Relaxed surfaces of MgPt6Al8 (R-3)

Miller indices refer to the conventional cell with roughly a = 7.4 Å, c = 15.7 Å. A slab's termination, or an adsorbate's site, needn't be the most stable one. Unless it was free, the lattice is the bulk crystal's, which may come from another functional.

A (11-23) slab (32 Al, 4 Mg and 24 Pt atoms), relaxed in r2SCAN:
60
Lattice="6.7041 0 0 -2.6841 12.0641 0 0 0 25.2273" pbc="T T F"
Mg 4.322 5.266 7.544
Al 0.16 2.16 7.596
Al 1.536 6.196 7.605
Al 2.839 10.235 7.595
Pt 2.075 3.736 7.808
Pt 3.445 7.832 7.826
Pt -1.927 11.807 7.818
Al 2.825 1.29 7.979
Al -1.198 9.334 7.987
Pt 4.751 2.857 8.637
Pt -0.591 6.926 8.645
Pt 0.691 10.939 8.56
Al 5.413 0.417 9.101
Al 0.041 4.456 9.078
Al 1.391 8.484 9.101
Al 2.655 3.607 10.22
Al 3.982 7.586 10.24
Al -1.36 11.618 10.253
Pt 3.344 1.162 10.616
Pt 4.68 5.139 10.605
Pt -0.706 9.132 10.631
Al 5.387 2.675 11.077
Al 0.016 6.692 11.081
Mg 1.388 10.708 11.068
Pt 0.669 4.246 11.585
Pt 6.096 0.247 11.653
Pt 2.042 8.211 11.656
Al 1.428 1.78 12.09
Al 2.755 5.763 12.085
Al 4.096 9.803 12.109
Al 3.928 0.903 13.137
Al 5.28 4.945 13.119
Al -0.084 8.984 13.143
Pt 5.964 2.436 13.574
Pt 0.63 6.536 13.571
Pt 2.002 10.501 13.642
Al 2.656 8.055 14.147
Al 6.673 0.008 14.151
Mg 1.284 4.039 14.159
Pt 2.012 1.521 14.611
Pt 3.378 5.615 14.596
Pt -2.009 9.609 14.623
Al 4.032 3.129 14.974
Al -1.311 7.162 14.987
Al 0.016 11.141 15.007
Al -0.057 2.266 16.126
Al 1.281 6.264 16.126
Al 2.631 10.292 16.149
Pt 3.263 7.821 16.582
Pt -2.079 11.89 16.59
Pt 1.981 3.809 16.667
Al 2.53 1.393 17.248
Al 3.87 5.414 17.24
Pt 4.599 2.94 17.41
Pt -0.773 6.916 17.401
Pt 0.597 11.011 17.42
Al 5.196 0.523 17.631
Al -0.168 4.513 17.632
Al 1.136 8.551 17.622
Mg -1.65 9.481 17.683

A (10-10) slab (40 Al, 5 Mg and 30 Pt atoms), relaxed in r2SCAN:
75
Lattice="7.3417 0 0 0 15.5822 0 0 0 22.8901" pbc="T T F"
Mg 7.339 5.181 7.003
Al 0 10.413 7.228
Al 0.01 15.569 7.236
Pt 4.961 0.807 7.258
Al 2.544 1.784 7.296
Al 4.83 3.322 7.294
Pt 2.516 4.295 7.348
Pt 4.82 6.073 7.34
Al 2.508 7.056 7.297
Al 4.783 8.579 7.276
Pt 2.424 9.576 7.297
Pt 4.907 11.243 7.304
Al 2.538 12.237 7.259
Al 4.828 13.764 7.282
Pt 2.404 14.746 7.254
Al 6.113 1.796 9.301
Al 1.207 3.362 9.28
Pt 6.128 4.292 9.31
Pt 1.209 6.09 9.306
Al 6.132 7.015 9.268
Al 1.209 8.593 9.303
Pt 6.102 9.497 9.321
Al 3.669 10.399 9.331
Pt 1.247 11.306 9.329
Al 6.122 12.202 9.316
Al 1.241 13.777 9.297
Pt 1.163 0.886 9.409
Al 3.669 5.193 9.369
Pt 6.183 14.674 9.412
Mg 3.677 15.569 9.36
Al 4.905 3.364 11.419
Pt 2.408 4.311 11.388
Al 0.001 5.192 11.391
Pt 4.931 6.069 11.382
Al 2.434 7.024 11.407
Al 4.924 8.546 11.433
Pt 2.504 9.503 11.438
Mg 0 10.388 11.445
Al -0.001 0.002 11.499
Pt 4.934 0.883 11.502
Al 2.436 1.83 11.471
Pt 4.838 11.274 11.452
Al 2.418 12.23 11.458
Al 4.908 13.752 11.483
Pt 2.411 14.708 11.508
Al 3.673 0.001 13.521
Pt 6.178 4.308 13.481
Mg 3.665 5.207 13.53
Pt 1.159 6.102 13.478
Pt 1.214 0.902 13.58
Al 6.134 1.833 13.61
Al 1.229 3.398 13.589
Al 6.1 6.999 13.593
Al 1.219 8.574 13.574
Pt 6.095 9.471 13.561
Al 3.673 10.377 13.559
Pt 1.239 11.279 13.569
Al 6.133 12.183 13.587
Al 1.209 13.761 13.622
Pt 6.133 14.686 13.584
Pt 4.826 0.899 15.542
Al 2.511 1.872 15.596
Al 4.797 3.41 15.594
Pt 2.38 4.387 15.632
Pt 4.938 6.03 15.636
Al 2.514 7.012 15.608
Al 4.804 8.539 15.632
Pt 2.435 9.533 15.586
Pt 4.917 11.2 15.594
Al 2.558 12.197 15.614
Al 4.833 13.721 15.593
Pt 2.521 14.703 15.55
Al 7.331 5.207 15.654
Al 0 10.363 15.662
Mg 0.003 0.013 15.887

A (11-20) slab (48 Al, 6 Mg and 36 Pt atoms), relaxed in r2SCAN:
90
Lattice="11.2197 0 0 4.8042 11.7738 0 0 0 25.3326" pbc="T T F"
Mg 7.645 6.036 7.035
Al 5.998 2.159 7.231
Al 9.188 9.958 7.232
Pt 4.861 0.305 8.291
Pt 6.415 4.229 8.416
Pt 8.041 8.186 8.416
Pt 12.814 6.216 8.488
Al 2.544 1.228 8.556
Pt 11.22 2.279 8.574
Al 8.929 3.238 8.585
Al 4.103 5.186 8.556
Al 10.521 7.144 8.551
Al 5.74 9.132 8.558
Pt 14.422 10.15 8.574
Al 12.112 11.075 8.596
Al 9.575 0.673 9.524
Al 11.2 4.6 9.513
Al 12.791 8.5 9.52
Pt 7.241 1.654 9.585
Pt 2.437 3.534 9.569
Pt 8.824 5.558 9.571
Al 6.337 6.569 9.625
Pt 4.063 7.539 9.557
Pt 10.431 9.445 9.587
Pt 5.658 11.432 9.603
Al 4.737 2.648 9.704
Al 7.948 10.489 9.711
Mg 5.523 0.036 10.836
Al 7.165 3.943 10.819
Al 8.766 7.869 10.819
Al 0.805 1.959 10.865
Mg 13.607 5.893 10.86
Al 4.007 9.807 10.861
Pt 10.405 0.325 11.981
Al 8.1 1.245 12
Al 3.284 3.256 12.046
Al 9.706 5.195 11.99
Pt 7.195 6.215 12.027
Al 4.876 7.15 12.022
Al 11.321 9.143 11.998
Pt 5.599 2.347 12.132
Pt 11.979 4.217 12.057
Pt 13.615 8.232 12.066
Pt 8.772 10.107 12.137
Al 6.483 11.09 12.059
Pt 8.023 3.54 13.201
Pt 9.654 7.553 13.196
Al 3.915 0.692 13.343
Pt 1.643 1.67 13.276
Al 10.338 2.631 13.287
Al 5.522 4.642 13.332
Al 11.943 6.571 13.274
Al 7.105 8.518 13.334
Pt 4.811 9.429 13.266
Al 13.55 10.51 13.311
Pt 11.231 11.446 13.305
Pt 3.217 5.562 13.351
Al 6.457 1.944 14.514
Al 12.816 3.928 14.468
Mg 8.099 5.851 14.497
Al 14.419 7.854 14.472
Al 9.66 9.792 14.514
Mg 4.819 11.768 14.472
Al 8.885 3.239 15.629
Al 10.478 7.172 15.622
Pt 6.381 4.232 15.747
Pt 12.768 6.229 15.729
Pt 7.995 8.216 15.745
Al 12.089 11.091 15.708
Pt 4.798 0.329 15.762
Al 2.421 1.287 15.82
Pt 11.185 2.353 15.764
Al 4.047 5.214 15.809
Al 5.635 9.161 15.812
Pt 14.362 10.122 15.776
Al 4.693 2.649 16.747
Al 6.314 6.586 16.736
Al 9.518 0.701 16.776
Pt 2.402 3.608 16.759
Al 11.078 4.659 16.777
Pt 4.004 7.511 16.759
Al 12.686 8.529 16.774
Al 7.905 10.517 16.782
Pt 5.612 11.445 16.845
Pt 7.207 1.658 16.916
Pt 10.385 9.475 16.917
Pt 8.76 5.582 17.042
Al 7.624 3.728 18.102
Al 9.238 7.703 18.101
Mg 10.781 11.625 18.298

A (12-32) slab (40 Al, 5 Mg and 30 Pt atoms), relaxed in r2SCAN with the first 30 atoms held:
75
Lattice="9.9422 0 0 -3.6199 10.6197 0 0 0 26.2813" pbc="T T F"
Pt 7.639 0.076 11.002
Al -0.875 10.608 10.989
Al -0.905 6.461 11.228
Al 8.992 2.3 11.433
Pt 4.034 2.19 11.473
Pt 0.439 8.61 11.685
Al 5.487 8.551 11.753
Mg 5.421 4.386 11.992
Al 5.356 0.22 12.232
Pt 0.462 0.162 12.3
Pt 6.809 6.582 12.512
Al 1.851 6.472 12.552
Al 1.806 2.31 12.757
Pt 3.204 8.695 12.982
Al -1.844 8.783 12.996
Al 8.166 4.374 13.286
Pt 3.118 4.462 13.299
Al 8.137 0.228 13.524
Al 4.471 6.685 13.729
Pt -0.487 6.575 13.769
Al 4.586 2.317 14.049
Pt -0.462 2.376 13.982
Mg 0.901 8.772 14.289
Al 0.836 4.606 14.528
Pt 5.883 4.548 14.596
Al 0.951 0.238 14.849
Pt 5.908 0.348 14.808
Al 7.227 6.696 15.053
Pt 2.303 2.462 15.279
Al 7.197 2.55 15.292
Mg 0.743 6.404 7.279
Al 1.029 10.47 7.553
Pt 5.897 1.998 7.899
Al 7.123 4.258 8.148
Pt 2.268 8.397 8.089
Al -2.62 8.369 8.323
Pt -1.233 10.528 8.522
Al 3.51 10.553 8.465
Pt -1.384 6.238 8.739
Al 3.697 6.305 8.822
Al 3.577 2.156 8.876
Al -0.02 8.467 9.165
Pt 4.975 8.48 9.197
Pt 4.931 4.258 9.389
Mg 9.865 0.197 9.455
Al 0.06 4.171 9.623
Pt 1.367 6.325 9.985
Al 6.243 6.424 9.958
Al 6.36 2.103 10.326
Pt 1.388 2.209 10.252
Al 2.721 8.508 10.521
Pt 7.714 4.296 10.728
Al 2.706 4.374 10.701
Pt -1.395 8.877 15.545
Al 3.638 8.775 15.572
Al 3.619 4.634 15.762
Pt 8.561 0.323 16.026
Al 3.593 0.448 15.951
Al 0.069 6.739 16.34
Pt 4.966 6.814 16.313
Al 6.237 8.962 16.681
Mg 0.089 2.334 16.824
Pt 1.402 8.9 16.883
Pt 1.35 4.689 17.069
Al 6.353 4.743 17.184
Al 6.383 0.379 17.402
Al 2.658 6.854 17.408
Pt -2.229 6.882 17.487
Al 2.829 2.618 17.794
Pt 7.57 2.638 17.763
Al -0.972 4.771 17.956
Al -0.803 8.915 18.086
Pt 4.078 4.725 18.161
Pt 4.053 0.54 18.373
Al 5.315 2.661 18.706
